Relaxed surfaces of VRe4Ta5 (P4/mmm)

Miller indices refer to the conventional cell with roughly a = 3.2 Å, c = 16.0 Å. A slab's termination, or an adsorbate's site, needn't be the most stable one. Unless it was free, the lattice is the bulk crystal's, which may come from another functional.

A (110) slab (20 Re, 25 Ta and 5 V atoms), relaxed in r2SCAN:
50
Lattice="4.4759 0 0 0 16.0494 0 0 0 23.8519" pbc="T T F"
Ta 2.238 4.901 7.43
Ta 2.238 8.025 7.408
Ta 2.238 11.149 7.43
Ta 0 2.971 7.453
Re 0 6.4 7.525
Re 0 9.649 7.525
Ta 0 13.078 7.453
Re 2.238 1.459 7.65
Re 2.238 14.591 7.65
V 0 0 7.686
Ta 0 4.843 9.648
Ta 0 11.206 9.648
Re 0 1.516 9.734
Ta 2.238 3.098 9.676
Re 2.238 6.419 9.665
Ta 0 8.025 9.654
Re 2.238 9.631 9.665
Ta 2.238 12.951 9.676
Re 0 14.533 9.734
V 2.238 0 9.752
V 0 0 11.926
Re 2.238 1.508 11.926
Ta 0 3.096 11.926
Ta 2.238 4.855 11.926
Re 0 6.422 11.926
Ta 2.238 8.025 11.926
Re 0 9.627 11.926
Ta 2.238 11.194 11.926
Ta 0 12.953 11.926
Re 2.238 14.541 11.926
V 2.238 0 14.1
Re 0 1.516 14.118
Re 0 14.533 14.118
Ta 2.238 3.098 14.176
Ta 0 4.843 14.204
Re 2.238 6.419 14.187
Ta 0 8.025 14.198
Re 2.238 9.631 14.187
Ta 0 11.206 14.204
Ta 2.238 12.951 14.176
V 0 0 16.166
Re 2.238 1.459 16.202
Re 2.238 14.591 16.202
Re 0 6.4 16.327
Re 0 9.649 16.327
Ta 0 2.971 16.399
Ta 2.238 4.901 16.422
Ta 2.238 8.025 16.443
Ta 2.238 11.149 16.422
Ta 0 13.078 16.399

A (105) slab (20 Re, 25 Ta and 5 V atoms), relaxed in r2SCAN:
50
Lattice="3.165 0 0 0 22.539 0 0 0 24.1258" pbc="T T F"
Ta 0 2.105 7.489
Ta 1.582 9.09 7.509
Ta 1.582 13.572 7.477
Ta 1.582 4.602 7.559
Re 0 6.838 7.638
Re 0 11.387 7.61
Ta 0 16.02 7.634
Re 1.582 22.46 7.721
V 0 20.261 7.797
Re 1.582 18.182 7.877
Ta 1.582 11.353 9.709
Ta 1.582 2.349 9.831
Re 0 4.562 9.774
Ta 1.582 6.835 9.756
Re 0 9.109 9.752
Ta 0 13.742 9.828
Ta 0 22.509 9.806
Re 1.582 15.942 9.874
V 0 18.076 9.891
Re 1.582 20.262 9.878
Re 0 6.858 12.042
Ta 1.582 9.091 11.968
Re 0 2.348 12.084
Ta 1.582 4.603 12.063
Ta 0 11.49 12.064
Re 1.582 13.727 12.066
V 0 15.873 12.063
Re 1.582 18.018 12.06
Ta 0 20.255 12.062
Ta 1.582 0.115 12.158
Re 1.582 11.483 14.248
V 0 13.669 14.235
Ta 1.582 6.857 14.295
Ta 0 9.236 14.32
Re 1.582 15.803 14.251
Ta 0 18.003 14.298
Re 0 0.097 14.374
Ta 1.582 2.371 14.37
Re 0 4.644 14.352
Ta 1.582 20.393 14.416
Re 1.582 13.563 16.249
V 0 11.484 16.328
Re 1.582 9.285 16.405
Re 0 2.368 16.488
Ta 0 15.725 16.492
Re 0 20.358 16.516
Ta 1.582 0.117 16.617
Ta 1.582 4.605 16.567
Ta 0 7.101 16.637
Ta 1.582 18.173 16.649

A (001) slab (4 Re, 5 Ta and 1 V atoms), relaxed in r2SCAN with the first 4 atoms held:
10
Lattice="3.165 0 0 0 3.165 0 0 0 29.1681" pbc="T T F"
Re 0 0 12.243
Ta 1.582 1.582 13.818
Ta 0 0 15.599
Re 1.582 1.582 17.172
Ta 1.582 1.582 7.538
Re 0 0 9.003
Ta 1.582 1.582 10.635
V 0 0 18.653
Re 1.582 1.582 20.165
Ta 0 0 21.609

A (111) slab (20 Re, 25 Ta and 5 V atoms), relaxed in r2SCAN with the first 19 atoms held:
50
Lattice="4.4759 0 0 2.238 16.2046 0 0 0 25.7366" pbc="T T F"
Ta 4.476 12.247 10.792
Re 2.238 13.805 11.009
V 4.476 15.277 11.215
Re 4.476 0.545 11.42
Ta 2.238 2.103 11.637
Ta 4.476 3.867 11.883
Re 2.238 5.426 12.1
Ta 4.476 7.021 12.323
Re 2.238 8.615 12.545
Ta 4.476 10.174 12.762
Ta 2.238 11.938 13.008
Re 4.476 13.496 13.226
V 2.238 14.968 13.431
Re 2.238 0.236 13.636
Ta 4.476 1.794 13.854
Ta 2.238 3.558 14.1
Re 4.476 5.117 14.317
Ta 2.238 6.711 14.539
Re 4.476 8.306 14.762
Ta 4.476 4.712 7.538
Re 2.238 6.143 7.794
Ta 4.476 7.726 7.898
Re 2.238 9.309 8.204
Ta 4.476 10.787 8.314
Ta 2.238 12.643 8.57
Re 4.476 14.097 8.958
V 2.238 15.566 9.182
Re 2.238 0.807 9.361
Ta 4.476 2.364 9.391
Ta 2.238 4.141 9.539
Re 4.476 5.748 9.876
Ta 2.238 7.343 10.093
Re 4.476 8.951 10.32
Ta 2.238 10.514 10.525
Ta 2.238 9.855 15
Ta 4.476 11.579 15.221
Re 2.238 13.141 15.393
V 4.476 14.662 15.577
Re 2.238 16.139 15.79
Ta 2.238 1.546 16.176
Ta 4.476 3.302 16.346
Re 2.238 4.821 16.44
Ta 4.476 6.406 16.756
Re 2.238 8.031 16.886
Ta 4.476 9.483 17.208
Ta 2.238 11.345 17.45
Re 4.476 12.84 17.475
V 2.238 14.303 17.597
Re 4.476 15.697 17.804
Ta 4.476 0.937 18.137

A (112) slab (20 Re, 25 Ta and 5 V atoms), relaxed in r2SCAN:
50
Lattice="4.4759 0 0 0 16.6618 0 0 0 25.2334" pbc="T T F"
Ta 0 4.25 7.545
Ta 0 12.741 7.638
Re 2.238 5.619 7.992
Re 2.238 14.105 8.177
Ta 0 7.163 8.319
V 0 15.457 8.601
Re 2.238 8.682 8.802
Re 2.238 0.219 8.907
Ta 0 1.726 9.116
Ta 0 10.169 9.089
Ta 2.238 3.438 9.474
Ta 2.238 11.868 9.506
Re 0 4.972 10.01
Re 0 13.403 10.11
Ta 2.238 6.524 10.444
V 2.238 14.846 10.542
Re 0 8.072 10.879
Re 0 16.319 10.945
Ta 2.238 1.18 11.311
Ta 2.238 9.583 11.269
Ta 0 2.865 11.749
Ta 0 11.266 11.743
Re 2.238 4.372 12.169
Re 2.238 12.799 12.177
Ta 0 5.926 12.617
V 0 14.257 12.617
Re 2.238 7.48 13.064
Re 2.238 15.715 13.056
Ta 0 0.586 13.49
Ta 0 8.988 13.484
Ta 2.238 10.672 13.923
Ta 2.238 2.27 13.965
Re 0 12.195 14.288
Re 0 3.781 14.355
V 2.238 13.668 14.691
Ta 2.238 5.329 14.79
Re 0 15.111 15.123
Re 0 6.88 15.224
Ta 2.238 16.646 15.728
Ta 2.238 8.414 15.76
Ta 0 1.683 16.145
Ta 0 10.126 16.117
Re 2.238 11.633 16.327
Re 2.238 3.17 16.431
V 0 13.057 16.633
Ta 0 4.69 16.914
Re 2.238 14.409 17.056
Re 2.238 6.233 17.241
Ta 0 15.773 17.596
Ta 0 7.603 17.689
